Relaxed structures from a DFT study of randomly placed Ni vacancies in Ni2Al3 (P-3m1); 12.0 per 100 lattice sites, or 30% of the Ni sites

They can include metastable forms, forms that only their symmetry keeps from distorting, and reference structures, such as a clean host or a free molecule. Many lattices were held, and may come from another functional. Learned potentials proposed many of the starting structures, and made any amorphous part.

A periodic cell (120 Al and 56 Ni atoms), relaxed in PBEsol with the lattice free:
176
Lattice="-5.9263 10.2973 4.8345 11.898 6.8925 -0.0029 -1.9626 3.4172 -14.4544" pbc="T T T"
Al 4.048 6.886 -14.38
Ni 7.957 9.193 -13.755
Ni 2.016 5.716 -13.727
Al 0.006 4.566 -12.891
Al 5.973 8.03 -12.857
Al -1.939 7.97 -12.769
Al 1.983 8.018 -12.752
Al 7.998 11.44 -12.757
Al 3.996 11.387 -12.711
Al -1.929 5.704 -11.276
Al 2.012 5.74 -11.325
Al -3.88 9.142 -11.288
Al 3.971 9.054 -11.291
Al 7.938 9.164 -11.327
Al 5.949 12.647 -11.314
Al 2.057 12.664 -11.254
Al 0.01 9.12 -11.237
Ni 5.977 8.049 -10.365
Ni 7.929 11.507 -10.365
Ni 1.956 8.008 -10.334
Ni -3.895 11.394 -10.31
Ni -1.92 14.866 -10.317
Ni 3.987 18.27 -10.32
Al 5.84 10.341 -9.758
Al 0.132 13.631 -9.659
Al -1.965 3.481 -9.647
Al -0.065 6.844 -9.619
Al -3.886 6.876 -9.638
Al 4.039 6.901 -9.631
Al -1.806 10.248 -9.645
Al 2.053 10.336 -9.616
Al -7.812 13.723 -9.63
Al -3.946 13.724 -9.593
Al 3.991 13.703 -9.622
Al 5.991 17.103 -9.58
Al 1.937 17.162 -9.608
Ni 2.045 5.776 -8.906
Ni -3.861 9.118 -8.909
Ni 7.877 9.201 -8.904
Ni -5.893 12.531 -8.901
Ni -1.897 12.564 -8.908
Ni 6.003 12.553 -8.87
Ni 0.041 15.944 -8.917
Ni 3.96 16.008 -8.887
Al 5.997 14.873 -8.123
Al 0.038 4.558 -8.019
Al -1.924 8.024 -7.975
Al 2.029 8.054 -7.958
Al 0.054 11.43 -7.981
Al 4.056 11.379 -7.98
Al 1.994 14.88 -7.999
Al 5.847 8.095 -7.944
Al -3.878 11.413 -7.919
Al 7.976 11.468 -7.918
Al -1.917 14.844 -7.914
Al 3.969 18.307 -7.917
Al -0.02 2.277 -6.513
Al 1.928 5.749 -6.522
Al 6.042 5.706 -6.494
Al -3.97 9.142 -6.495
Al 7.915 9.134 -6.503
Al 0.009 9.163 -6.507
Al -5.931 12.526 -6.507
Al -1.935 12.579 -6.487
Al 2.062 12.627 -6.523
Al 5.945 12.716 -6.487
Al 4.042 16.001 -6.486
Al -0.007 16.085 -6.459
Al -1.961 5.72 -6.448
Al 3.995 9.172 -6.322
Ni -0.001 4.561 -5.554
Ni 2.016 7.997 -5.556
Ni -2.018 8.002 -5.528
Ni 9.863 8.04 -5.523
Ni -3.96 11.463 -5.497
Ni 0.084 11.48 -5.541
Ni 4.023 11.523 -5.543
Ni -1.951 14.869 -5.508
Ni 3.998 18.297 -5.498
Al 2.039 3.47 -4.889
Al 7.844 6.832 -4.857
Al 6.021 10.32 -4.894
Al -0.064 6.843 -4.833
Al 4.067 6.821 -4.809
Al -1.934 10.335 -4.826
Al 2.077 10.279 -4.805
Al 9.872 10.394 -4.791
Al 7.941 13.709 -4.756
Al -3.983 13.777 -4.804
Al 0.096 13.824 -4.837
Al 4.003 13.824 -4.789
Al 1.942 17.135 -4.804
Al 5.981 17.136 -4.734
Ni -0.002 2.316 -4.109
Ni 1.976 5.76 -4.123
Ni 0.049 9.146 -4.105
Ni 7.915 9.147 -4.11
Ni -3.903 9.152 -4.097
Ni -5.943 12.599 -4.103
Ni -1.923 12.64 -4.082
Ni 2.035 12.573 -4.058
Ni 5.972 12.579 -4.085
Ni 3.939 16.077 -4.073
Al 3.878 4.547 -3.188
Al 5.97 8.045 -3.205
Al 7.897 11.382 -3.151
Al 2.022 14.889 -3.241
Al 5.97 14.908 -3.208
Al 0.046 4.575 -3.137
Al 1.943 7.985 -3.126
Al 9.878 8.042 -3.127
Al -1.938 8.077 -3.104
Al 0.046 11.442 -3.124
Al 4.021 11.443 -3.109
Al -3.93 11.457 -3.1
Al -1.927 14.901 -3.081
Al 3.965 18.364 -3.11
Al -0.046 2.291 -1.699
Al -2.008 5.709 -1.698
Al 1.997 5.719 -1.673
Al 5.925 5.696 -1.749
Al -3.986 9.154 -1.675
Al 0.031 9.198 -1.66
Al 3.969 9.17 -1.687
Al -1.937 12.542 -1.68
Al 6.009 12.669 -1.688
Al 4.017 16.053 -1.68
Al 7.923 9.149 -1.601
Al 1.97 12.672 -1.646
Ni 5.923 7.987 -0.756
Ni -0.011 4.558 -0.729
Ni 3.992 4.551 -0.729
Ni -1.967 7.996 -0.699
Ni 2.018 8.05 -0.71
Ni 9.935 7.986 -0.714
Ni -3.937 11.458 -0.679
Ni 0.051 11.5 -0.678
Ni 7.914 11.494 -0.709
Ni 5.934 14.882 -0.691
Al 1.981 3.376 -0.034
Al 3.951 6.849 -0.004
Al 0.014 6.857 -0.011
Al 7.922 6.852 -0.047
Al -1.947 10.29 0.021
Al 5.987 10.274 -0.014
Al 9.835 10.278 -0.008
Al 3.928 13.736 -0.004
Al -0.033 13.872 0.04
Al 5.957 17.205 0.036
Al -3.942 6.883 0.057
Al 2.044 10.329 0.065
Ni -0.039 2.302 0.714
Ni 1.98 5.72 0.745
Ni 5.931 5.765 0.707
Ni 0.046 9.139 0.746
Ni -3.946 9.174 0.746
Ni -1.954 12.59 0.728
Ni 5.989 12.571 0.745
Ni 3.959 16.05 0.727
Ni -1.97 5.675 0.753
Ni 4.023 9.119 0.761
Ni 1.957 12.632 0.752
Al 3.996 11.449 1.494
Al 1.985 14.917 1.592
Al -1.949 7.993 1.709
Al 2.035 8.005 1.748
Al -3.94 11.456 1.736
Al 0.026 11.452 1.72
Al 7.953 11.468 1.726
Al 5.966 14.875 1.703
Al 2.056 12.559 3.147
Al 4.027 16.028 3.127
Al -3.938 9.074 3.154
Al -0.003 9.172 3.153
Al -1.913 12.594 3.151
Al 5.895 12.575 3.167

A periodic cell (120 Al and 56 Ni atoms), relaxed in PBEsol with the lattice free:
176
Lattice="3.9664 -6.8721 9.6713 -11.9091 -6.8856 -0.0056 5.935 -10.3024 -9.661" pbc="T T T"
Ni -1.989 -14.853 -8.927
Ni 3.899 -11.445 -8.94
Al -3.988 -16.052 -7.956
Al -1.958 -12.564 -7.954
Al 1.975 -12.638 -7.967
Al -3.99 -18.327 -6.51
Al -5.95 -14.855 -6.548
Al -2.026 -14.928 -6.515
Al 1.993 -14.918 -6.521
Al 3.939 -11.462 -6.527
Al -0.005 -11.445 -6.531
Ni -5.971 -12.599 -5.556
Ni -0.013 -9.168 -5.62
Ni -4.017 -16.023 -5.514
Ni -0.04 -16.005 -5.519
Ni 1.94 -12.573 -5.546
Ni 5.93 -12.57 -5.523
Al -2.069 -10.363 -4.917
Al -2.015 -17.196 -4.805
Al 1.948 -17.168 -4.834
Al 3.945 -13.761 -4.837
Al -0.07 -13.701 -4.827
Al -3.93 -13.649 -4.822
Al -5.969 -10.321 -4.834
Al 2.005 -10.27 -4.771
Al 5.873 -10.264 -4.803
Al 3.953 -6.943 -4.834
Ni -4.019 -18.353 -4.07
Ni -0.012 -18.369 -4.113
Ni -5.934 -14.861 -4.129
Ni -2.014 -14.871 -4.093
Ni 1.955 -14.872 -4.102
Ni 5.941 -14.888 -4.074
Ni -7.941 -11.504 -4.111
Ni 3.938 -11.477 -4.113
Ni -0.035 -11.421 -4.111
Ni -1.985 -8.024 -4.114
Ni 1.925 -7.982 -4.124
Al -3.959 -9.191 -3.287
Al -1.955 -12.586 -3.167
Al 3.954 -9.134 -3.208
Al -2.003 -19.483 -3.138
Al -4.004 -16.036 -3.119
Al 0.022 -16.036 -3.107
Al 3.938 -16.036 -3.102
Al -6.001 -12.63 -3.135
Al 1.939 -12.607 -3.11
Al 5.89 -12.591 -3.078
Al -0.031 -9.154 -3.147
Al -1.996 -5.735 -3.149
Al 2.022 -5.749 -3.102
Al -2.001 -21.755 -1.657
Al -3.957 -18.318 -1.667
Al -0.052 -18.333 -1.672
Al -2.008 -14.99 -1.676
Al -5.978 -14.899 -1.688
Al -7.905 -11.39 -1.667
Al -3.943 -11.416 -1.716
Al 3.862 -11.375 -1.657
Al -5.957 -8.079 -1.681
Al 1.977 -8.077 -1.651
Al -2.051 -8.032 -1.683
Al 0.022 -4.547 -1.682
Al 3.974 -18.348 -1.623
Al 1.979 -14.875 -1.581
Al 5.962 -14.877 -1.587
Al 0.01 -11.385 -1.633
Ni 1.912 -19.509 -0.729
Ni -3.988 -16.071 -0.682
Ni -0.057 -16.061 -0.697
Ni 4.013 -15.999 -0.706
Ni -5.923 -12.552 -0.736
Ni 1.945 -12.57 -0.695
Ni -0.081 -9.109 -0.73
Ni 3.971 -9.127 -0.737
Ni -5.929 -5.793 -0.717
Ni 0.029 -2.321 -0.698
Al 2.036 -17.159 -0.1
Al -3.986 -20.589 -0.048
Al 3.94 -20.57 -0.039
Al 5.906 -17.203 -0.027
Al 9.838 -17.18 0.023
Al -3.938 -13.762 -0.01
Al -0.019 -13.704 -0.047
Al 3.98 -13.672 -0.004
Al -9.784 -10.363 -0.026
Al -2.023 -10.37 -0.022
Al 5.854 -10.387 -0.035
Al -5.993 -10.288 0.049
Al 1.946 -10.242 -0.017
Al -7.951 -6.904 0.035
Al -3.898 -6.919 0.046
Al 0.059 -6.829 -0.006
Al 3.872 -6.798 -0.022
Al -0.069 -20.586 0.084
Al -1.993 -17.256 0.094
Al -1.957 -3.52 0.057
Ni -2.019 -21.791 0.731
Ni -4.049 -18.308 0.742
Ni -6.017 -14.906 0.727
Ni -3.99 -11.484 0.729
Ni -1.913 -8.06 0.735
Ni -9.938 -8.038 0.699
Ni -5.966 -8.032 0.707
Ni -4.012 -4.582 0.715
Ni 0.083 -4.585 0.716
Ni 0.082 -18.283 0.755
Ni -1.943 -14.901 0.765
Al -2.012 -19.475 1.61
Al 3.945 -15.986 1.646
Al 7.877 -16.002 1.557
Al -2.04 -12.62 1.615
Al 5.895 -12.586 1.626
Al 1.998 -12.464 1.649
Al -3.963 -9.192 1.61
Al 3.892 -9.199 1.649
Al -1.959 -5.732 1.617
Al 2.021 -5.719 1.646
Al -4.004 -16.024 1.726
Al 0.078 -16.026 1.707
Al -5.917 -12.646 1.69
Al 0.029 -9.199 1.696
Al -7.951 -9.124 1.669
Al -5.951 -5.74 1.704
Al 0.012 -2.308 1.711
Al -3.992 -18.386 3.135
Al 5.986 -14.883 3.121
Al 1.948 -14.838 3.138
Al -7.938 -11.465 3.133
Al -5.939 -8.035 3.13
Al -2.023 -8.002 3.119
Al 0.006 -4.609 3.143
Al -0.072 -18.332 3.185
Al -6.022 -14.93 3.152
Al -1.964 -14.9 3.178
Al -0.122 -11.478 3.158
Al -3.985 -11.445 3.181
Al 3.984 -11.395 3.198
Al 1.995 -8.035 3.155
Ni -5.971 -12.66 4.111
Ni 5.953 -12.584 4.109
Ni 1.916 -12.544 4.059
Ni -7.934 -9.19 4.115
Ni -3.933 -9.182 4.11
Ni -1.963 -5.757 4.133
Ni 1.991 -5.769 4.116
Al -0.047 -13.775 4.836
Al -3.909 -13.691 4.818
Al 3.932 -13.735 4.766
Al -5.895 -10.362 4.812
Al 1.98 -3.454 4.817
Al -5.952 -17.155 4.858
Al -1.995 -10.374 4.861
Al 1.965 -10.255 4.903
Al -0.018 -6.935 4.853
Al 3.957 -6.918 4.878
Ni -2.021 -8.037 5.544
Ni -5.938 -14.868 5.55
Ni -1.982 -14.926 5.575
Ni -7.924 -11.458 5.583
Ni -0.011 -11.482 5.57
Ni 3.972 -11.497 5.603
Ni 1.968 -7.992 5.579
Al -3.985 -16.044 6.351
Al 3.981 -9.163 6.444
Al -1.939 -12.654 6.499
Al -5.971 -12.624 6.534
Al -0.039 -9.167 6.462
Al -3.962 -9.129 6.544
Al 1.976 -5.738 6.559
Al -5.983 -14.916 7.962
Al -3.948 -11.498 7.974
Al -0.008 -11.466 7.975
Al 2.004 -8.128 7.968
Ni -5.966 -12.603 8.954
Ni 0.044 -9.215 8.951

A periodic cell (120 Al and 56 Ni atoms), relaxed in PBEsol with the lattice free:
176
Lattice="3.9716 -6.8505 9.636 9.9091 -3.4521 -9.6471 9.8863 10.2693 4.8313" pbc="T T T"
Al 10.048 -1.129 -6.61
Al 13.822 -1.137 -6.503
Ni 11.839 -2.282 -5.532
Ni 13.813 1.165 -5.514
Al 7.743 -0.765 -5.33
Al 11.835 -6.819 -4.832
Al 9.866 -3.451 -4.812
Al 13.863 -3.394 -4.812
Al 11.777 0.123 -4.707
Al 13.883 3.401 -4.747
Ni 11.905 -4.562 -4.117
Ni 9.854 -1.129 -4.127
Ni 13.825 -1.089 -4.097
Ni 17.911 5.723 -4.049
Al 9.171 1.089 -3.705
Al 9.915 -5.717 -3.183
Al 15.918 4.62 -3.197
Al 13.868 -5.724 -3.12
Al 7.947 -2.365 -3.132
Al 11.873 -2.283 -3.111
Al 15.815 -2.262 -3.12
Al 13.924 1.104 -3.114
Al 17.762 1.13 -3.146
Al 11.896 2.327 -1.778
Al 11.874 -4.601 -1.68
Al 9.878 -1.119 -1.723
Al 6.032 -0.925 -1.69
Al 7.745 2.203 -1.728
Al 15.842 2.347 -1.689
Al 13.902 5.619 -1.688
Al 17.921 5.633 -1.662
Al 13.73 -7.979 -1.621
Al 7.954 -4.596 -1.599
Al 13.832 -1.179 -1.589
Ni 9.964 -5.765 -0.701
Ni 13.825 -5.749 -0.682
Ni 11.817 -2.309 -0.678
Ni 15.858 -2.33 -0.712
Ni 7.907 -2.207 -0.729
Ni 13.819 1.159 -0.732
Ni 17.829 1.151 -0.741
Ni 11.891 4.556 -0.715
Ni 15.908 4.606 -0.714
Al 5.91 -3.33 -0.14
Al 15.801 -0.039 -0.071
Al 15.924 6.997 -0.1
Al 13.94 -10.092 0.034
Al 9.829 -3.513 -0.022
Al 13.821 -3.402 0
Al 4.035 -0.049 -0.005
Al 9.908 3.352 -0.001
Al 13.901 3.453 0.046
Al 11.864 -7.026 0.066
Al 11.899 -0.051 0.072
Al 7.912 0.025 0.088
Al 5.928 3.415 0.106
Al 17.881 3.418 0.073
Ni 15.802 -4.6 0.726
Ni 9.896 -1.213 0.714
Ni 17.814 -1.196 0.734
Ni 2 -1.146 0.698
Ni 15.856 2.239 0.714
Ni 19.806 2.225 0.725
Ni 3.942 2.276 0.698
Ni 7.899 2.271 0.698
Ni 11.918 2.256 0.683
Ni 9.95 5.709 0.71
Ni 17.803 5.698 0.721
Ni 13.943 5.761 0.705
Ni 11.859 -4.661 0.813
Al 3.934 -2.311 1.625
Al 2.083 1.094 1.611
Al 9.917 1.144 1.597
Al 9.889 -5.809 1.694
Al 13.867 -5.701 1.721
Al 17.805 -5.724 1.692
Al 7.921 -2.393 1.673
Al 15.817 -2.308 1.7
Al 19.863 -2.338 1.714
Al 17.826 1.085 1.69
Al 5.91 1.197 1.671
Al 13.894 1.165 1.694
Al 21.757 1.151 1.675
Al 15.902 4.547 1.711
Al 7.967 4.59 1.7
Al 11.865 4.558 1.69
Al 11.805 -9.094 1.774
Al 11.802 -2.425 1.785
Al 14.066 7.88 1.808
Al 13.807 -1.224 3.115
Al 17.861 -1.226 3.148
Al 2.015 -1.094 3.124
Al 5.931 -1.112 3.095
Al 9.835 -1.085 3.109
Al 15.882 2.243 3.142
Al 7.948 2.275 3.111
Al 11.887 2.253 3.116
Al 13.892 5.558 3.113
Al 11.934 9.258 3.068
Al 8.022 -4.699 3.213
Al 15.877 -4.575 3.184
Al 19.775 2.278 3.17
Al 5.932 5.68 3.183
Al 9.926 5.727 3.233
Al 9.231 -7.786 3.446
Al 11.852 -4.805 3.391
Ni 5.995 -5.687 4.119
Ni 3.955 -2.256 4.09
Ni 7.935 -2.314 4.084
Ni 13.876 1.039 4.101
Ni 17.867 1.033 4.102
Ni 9.912 1.133 4.108
Ni 5.94 1.154 4.114
Ni 15.852 4.547 4.131
Ni 7.915 4.598 4.114
Ni 11.934 4.57 4.112
Ni 9.968 8.126 4.072
Al 11.96 6.891 4.682
Al 13.98 -3.466 4.81
Al 5.951 -3.41 4.794
Al 9.982 -3.437 4.803
Al 11.872 -0.064 4.835
Al 15.854 -0.103 4.782
Al 19.917 -0.002 4.788
Al 13.899 3.354 4.842
Al 17.889 3.393 4.808
Al 5.918 3.468 4.762
Al 9.919 3.487 4.802
Al 7.945 6.874 4.799
Al 7.907 0.016 4.861
Al 7.511 -7.041 5.39
Ni 3.942 -4.549 5.537
Ni 9.88 -1.17 5.525
Ni 13.861 -1.195 5.538
Ni 17.872 -1.182 5.545
Ni 5.926 -1.133 5.531
Ni 7.921 2.342 5.522
Ni 11.884 2.285 5.517
Ni 15.914 2.257 5.547
Ni 13.903 5.716 5.524
Ni 7.954 -4.638 5.589
Al 10.057 -5.932 5.88
Al 11.889 -2.273 6.442
Al 7.894 -2.33 6.521
Al 15.851 -2.222 6.462
Al 9.915 1.148 6.519
Al 13.904 1.115 6.526
Al 17.816 1.063 6.498
Al 11.938 4.565 6.508
Al 15.852 4.562 6.524
Al 9.976 7.945 6.475
Al 5.868 -5.441 6.664
Al 8.175 -4.659 7.945
Al 9.89 -1.181 7.942
Al 13.869 -1.174 7.95
Al 7.932 2.271 7.949
Al 9.895 5.719 7.939
Al 5.934 -1.154 7.957
Al 11.918 2.281 7.952
Al 15.871 2.308 8.015
Al 13.877 5.712 7.963
Ni 11.881 -2.378 8.893
Ni 7.911 -2.348 8.944
Ni 9.918 1.127 8.939
Ni 11.869 4.596 8.916
Ni 13.918 1.13 8.961
Al 5.871 -3.547 9.596
Al 7.921 -0.04 9.643
Al 11.909 -0.037 9.596
Al 15.955 0.076 9.648
Al 9.896 3.408 9.617
Al 13.933 3.416 9.661
Ni 9.922 -1.136 10.36
Ni 11.911 2.297 10.386
Al 13.836 1.086 11.347
Al 11.965 2.385 12.817
